Relaxed surfaces of PaSc3Os4 (Im-3m)

Miller indices refer to the conventional cell with roughly a = 6.5 Å. A slab's termination, or an adsorbate's site, needn't be the most stable one. Unless it was free, the lattice is the bulk crystal's, which may come from another functional.

A (110) slab (12 Os, 3 Pa and 9 Sc atoms), relaxed in r2SCAN with the first 8 atoms held:
24
Lattice="5.659 0 0 -1.8863 5.3354 0 0 0 27.0514" pbc="T T F"
Pa 0 0 12.371
Os 2.83 0 12.371
Os -0.943 2.668 12.371
Sc 1.886 2.668 12.371
Os 0.943 1.334 14.681
Sc 3.773 1.334 14.681
Sc 0 4.002 14.681
Os 2.83 4.002 14.681
Pa 1.886 2.668 7.664
Sc 0 0 7.805
Os 2.83 0 7.91
Os -0.943 2.668 7.91
Os 0.951 1.345 10.059
Sc 3.761 1.342 10.072
Sc 0.011 3.993 10.072
Os 2.822 3.99 10.059
Sc 0 0 16.96
Os 2.83 0 16.992
Os -0.943 2.668 16.992
Pa 1.886 2.668 16.991
Os 1.028 1.454 19.074
Os 2.745 3.882 19.074
Sc 3.945 1.212 19.343
Sc -0.172 4.123 19.343

A (211) slab (16 Os, 4 Pa and 12 Sc atoms), relaxed in r2SCAN:
32
Lattice="5.659 0 0 0 9.2411 0 0 0 26.1707" pbc="T T F"
Sc 2.278 6.963 7.902
Os 2.156 2.218 8.35
Pa 5.577 4.609 8.99
Sc 5.525 9.226 8.985
Os 2.745 4.567 9.117
Os 2.717 9.194 9.221
Os 0.863 2.367 10.342
Os 0.971 6.888 10.268
Sc 3.834 6.916 10.445
Sc 3.775 2.316 10.46
Os 4.728 0.005 11.703
Os 4.712 4.623 11.689
Sc 1.851 4.642 11.755
Pa 1.865 9.239 11.758
Sc 0.037 6.928 13.046
Os 2.782 2.32 13.109
Sc 5.622 2.308 13.125
Os 2.877 6.94 13.062
Sc 3.808 0.022 14.416
Pa 3.794 4.619 14.413
Os 0.947 0.002 14.481
Os 0.931 4.626 14.468
Sc 1.825 2.295 15.726
Sc 1.884 6.937 15.711
Os 4.796 6.987 15.829
Os 4.688 2.268 15.903
Os 2.942 4.573 16.95
Os 2.914 9.188 17.053
Sc 0.134 4.605 17.186
Pa 0.082 9.229 17.181
Os 3.503 6.838 17.821
Sc 3.381 2.343 18.269

A (321) slab (24 Os, 6 Pa and 18 Sc atoms), relaxed in r2SCAN with the first 16 atoms held:
48
Lattice="5.659 0 0 -1.8863 14.1161 0 0 0 25.1052" pbc="T T F"
Sc 1.886 5.546 11.243
Os 4.716 5.546 11.243
Os 0.943 12.604 11.243
Sc 3.773 12.604 11.243
Pa 0 3.025 12.116
Os 2.83 3.025 12.116
Os -0.943 10.083 12.116
Sc 1.886 10.083 12.116
Os 0.943 0.504 12.989
Sc 3.773 0.504 12.989
Sc 0 7.562 12.989
Os 2.83 7.562 12.989
Os 0.943 5.041 13.862
Sc 3.773 5.041 13.862
Pa 0 12.099 13.862
Os 2.83 12.099 13.862
Sc 1.789 8.67 7.823
Sc 0.033 1.592 7.897
Os 2.924 1.083 8.032
Os -0.874 8.447 8.137
Pa 1.968 13.018 8.442
Sc 0.122 5.931 8.605
Os -1.015 13.229 8.728
Os 2.83 6.234 8.818
Sc 3.591 3.537 9.403
Sc -0.045 10.65 9.49
Os 2.765 10.756 9.453
Os 0.812 3.491 9.652
Sc 1.916 0.948 10.441
Os 4.72 1.017 10.391
Os 0.942 8.094 10.387
Pa 3.766 8.08 10.389
Sc 3.75 9.553 14.647
Sc 1.879 2.5 14.688
Os 4.714 2.522 14.654
Os 0.939 9.568 14.692
Sc 0.055 0.022 15.614
Os -0.899 7.101 15.586
Os 2.947 0.073 15.66
Pa 1.918 6.958 15.747
Os -0.749 11.586 16.201
Os 2.783 4.248 16.393
Sc -0.163 4.581 16.492
Sc 2.049 11.563 16.525
Os 2.687 8.92 16.958
Os 0.634 2.174 17.098
Sc -0.065 9.178 17.224
Pa 3.797 1.941 17.309

A (111) slab (24 Os, 6 Pa and 18 Sc atoms), relaxed in r2SCAN with the first 20 atoms held:
48
Lattice="9.2411 0 0 4.6206 8.0031 0 0 0 26.818" pbc="T T F"
Os 0 0 11.523
Os 4.621 0 11.523
Os 2.31 4.002 11.523
Os 6.931 4.002 11.523
Sc 2.31 1.334 12.466
Sc 6.931 1.334 12.466
Sc 4.621 5.335 12.466
Pa 9.241 5.335 12.466
Os 4.621 2.668 13.409
Os 9.241 2.668 13.409
Os 6.931 6.669 13.409
Os 11.551 6.669 13.409
Pa 0 0 14.352
Sc 4.621 0 14.352
Sc 2.31 4.002 14.352
Sc 6.931 4.002 14.352
Os 2.31 1.334 15.295
Os 6.931 1.334 15.295
Os 4.621 5.335 15.295
Os 9.241 5.335 15.295
Os 6.46 6.941 8.106
Os 5.247 2.306 8.167
Pa 9.099 0.082 8.613
Sc 11.514 4.023 8.74
Sc 7.075 4.191 8.721
Sc 9.149 7.784 8.721
Os 2.287 1.344 9.633
Os 6.999 1.295 9.6
Os 4.6 5.35 9.633
Os 9.289 5.308 9.881
Sc 9.274 2.627 10.586
Pa 4.608 2.675 10.571
Sc 6.86 6.71 10.65
Sc 11.603 6.661 10.586
Sc 9.259 2.718 16.149
Sc 11.517 6.629 16.149
Sc 6.965 6.649 16.227
Pa 4.631 2.662 16.385
Os 4.644 7.99 17.049
Os 4.628 0.025 17.147
Os 6.913 3.982 17.147
Os 2.359 3.974 17.181
Sc 2.216 1.255 18.081
Sc 7.051 1.264 18.094
Sc 4.642 5.457 18.081
Pa 9.162 5.381 18.254
Os 9.187 3.026 18.647
Os 11.214 6.537 18.647
